Relaxed structures from a DFT study of a Ge dangling bond (backed by two Ge and one O) near the interface of GeO2 on Ge(001)

They can include metastable forms and reference structures, such as a clean host or a free molecule. Learned potentials proposed many of the starting structures, and made any amorphous part.

A reaction's end (Ge124H7O64, net moment 1 μB), relaxed in HSE06:
195
Lattice="11.3532 0 0 0 11.3532 0 0.4811 -0.3806 28.5721" pbc="T T T"
O 5.014 4.825 0.138
H 4.331 9.279 0.068
O 5.799 0.545 0.587
O 8.582 8.233 0.815
O 3.16 2.822 0.851
H 11.162 5.419 1.032
Ge 7.205 1.352 1.322
Ge 2.026 7.423 1.293
Ge 9.764 9.471 1.332
Ge 1.964 1.645 1.442
Ge 4.279 4.02 1.528
Ge 10.188 4.353 1.534
Ge 3.856 9.157 1.499
Ge 7.457 7.106 1.66
Ge 0.193 8.384 2.665
Ge 3.044 11.17 2.706
Ge 8.601 11.182 2.66
Ge 0.177 2.738 2.759
Ge 5.912 2.773 2.837
Ge 2.941 5.627 2.752
Ge 5.736 8.343 2.858
Ge 8.743 5.585 3.027
Ge 10.07 1.252 4.091
Ge 1.52 9.869 4.149
Ge 4.484 1.242 4.158
Ge 1.552 4.185 4.191
Ge 7.185 9.848 4.172
Ge 7.261 4.156 4.315
Ge 4.398 6.897 4.276
Ge 10.217 7.033 4.27
Ge 3.021 2.714 5.529
Ge 8.711 2.679 5.598
Ge 2.965 8.416 5.572
Ge 8.677 8.447 5.565
Ge 0.111 11.244 5.589
Ge 5.814 5.532 5.708
Ge 0.205 5.569 5.682
Ge 5.852 11.243 5.656
Ge 1.568 1.325 6.961
Ge 7.288 1.296 7.05
Ge 10.106 4.125 7.025
Ge 7.272 7.015 7.003
Ge 4.402 9.812 7.013
Ge 10.067 9.833 7.039
Ge 4.399 4.086 7.06
Ge 1.619 6.991 7.059
Ge 2.979 -0.097 8.384
Ge 0.183 2.722 8.435
Ge 8.673 5.569 8.395
Ge 0.153 8.394 8.425
Ge 5.843 8.408 8.433
Ge 8.68 -0.11 8.485
Ge 5.85 2.694 8.455
Ge 3.018 5.552 8.471
Ge 4.387 1.291 9.843
Ge 7.271 4.159 9.819
Ge 10.086 6.964 9.835
Ge 1.592 9.82 9.804
Ge 10.127 1.308 9.876
Ge 1.582 4.136 9.88
Ge 4.459 6.973 9.87
Ge 7.239 9.824 9.885
Ge 0.206 -0.145 11.247
Ge 8.704 2.779 11.238
Ge 3.016 8.423 11.232
Ge 5.77 -0.13 11.276
Ge 3.018 2.726 11.297
Ge 5.874 5.54 11.272
Ge 11.491 5.553 11.265
Ge 8.689 8.393 11.26
Ge 7.186 1.392 12.562
Ge 1.573 7.012 12.611
Ge 1.625 1.24 12.684
Ge 10.122 4.135 12.736
Ge 4.444 4.16 12.719
Ge 7.287 6.953 12.681
Ge 10.141 9.801 12.662
Ge 4.373 9.798 12.756
Ge 8.624 -0.045 13.843
Ge 2.934 5.581 14.029
Ge 11.553 2.624 14.072
Ge 5.845 2.723 14.143
Ge 8.723 5.604 14.144
Ge 5.824 8.324 14.083
Ge 11.587 8.385 14.123
Ge 2.994 -0.119 14.23
Ge 7.324 9.829 15.249
Ge 10.004 1.248 15.354
Ge 1.652 4.049 15.434
Ge 7.253 4.208 15.525
Ge 4.516 1.231 15.626
Ge 10.196 6.976 15.586
Ge 1.529 9.839 15.682
Ge 3.78 6.673 16.051
Ge 9.16 8.962 16.561
Ge 10.862 10.797 16.709
Ge 6.085 -0.217 16.837
Ge 8.895 2.889 16.776
Ge 11.374 5.203 16.841
Ge 3.368 2.988 16.924
Ge 5.637 5.397 16.932
H 2.858 5.795 16.979
O 10.102 4.063 17.259
Ge 2.918 8.599 17.313
O 4.738 3.956 17.512
H 7.003 0.664 17.681
O 8.34 8.862 18.137
O 6.42 6.375 18.195
O 10.853 0.185 18.327
O 8.44 2.178 18.338
O 2.476 2.517 18.383
O 0.74 5.537 18.405
Ge 4.767 9.789 18.359
O 2.135 7.784 18.703
H 0.689 4.763 18.986
O 4.033 -0.226 19.251
O 10.642 7.732 19.343
O 6.765 3.926 19.614
O 5.498 8.725 19.574
Ge 6.353 7.217 19.728
Ge 9.118 8.535 19.662
Ge 8.247 3.015 19.847
Ge 0.915 8.152 19.879
Ge 10.97 10.917 19.944
O 1.014 9.893 19.997
Ge 2.602 2.945 20.066
O 9.657 3.962 20.2
O 3.856 4.129 20.289
O 7.935 7.531 20.437
O 1.096 3.723 20.49
O 9.53 10.041 20.452
Ge 5.505 4.418 20.733
Ge 3.978 0.23 20.917
O 5.619 6.146 20.913
O 11.3 0.914 20.963
O 2.827 1.527 21.042
O 8.024 1.926 21.187
O 5.574 0.749 21.378
Ge 10.941 3.889 21.369
O 1.213 7.592 21.501
O 3.536 10.22 21.889
Ge 6.563 1.947 22.145
O 10.89 5.443 22.093
O 5.878 3.557 22.206
O 5.686 8.399 22.598
Ge 11.195 1.145 22.688
O 10.678 2.809 22.701
Ge 0.407 6.75 22.798
Ge 4.431 9.493 23.186
O 10.075 -0.009 23.292
O 3.396 2.861 23.605
O 10.422 7.553 23.635
O 1.282 1.016 23.666
O 7.69 6.405 23.725
O 6.963 1.551 23.775
Ge 6.104 7.162 23.785
O 1.69 6.278 23.89
H 3.918 3.569 23.994
O 4.655 6.143 23.972
O 3.239 8.627 24.116
O 5.04 10.815 24.149
Ge 2.108 2.244 24.593
Ge 9.222 6.711 24.618
Ge 3.173 6.942 24.555
O 7.917 10.383 24.636
Ge 6.553 0.117 24.664
Ge 9.517 -0.279 24.93
O 1.022 3.554 24.94
O 10.044 5.247 25.117
O 6.024 8.213 25.189
O 10.442 9.783 25.62
H 9.5 0.981 25.771
O 2.824 1.502 25.998
Ge 11.234 4.312 25.995
O 8.712 7.609 26.039
O 6.397 0.667 26.313
O 3.065 6.704 26.283
Ge 7.079 8 26.543
O 1.676 10.223 26.472
O 10.374 3.012 26.8
Ge 11.527 9.462 26.916
O 0.474 7.755 26.954
Ge 2.657 0.16 27.077
O 0.827 5.128 27.226
O 6.389 6.599 27.305
Ge 1.733 6.628 27.438
O 6.884 9.444 27.501
O 4.184 10.77 27.484
Ge 5.922 10.924 27.569
O 8.114 4.337 27.678
Ge 9.356 3.216 28.22
Ge 6.949 5.402 28.449
O 1.786 0.677 28.497
O 8.614 1.65 28.548
O 10.839 9.923 28.457
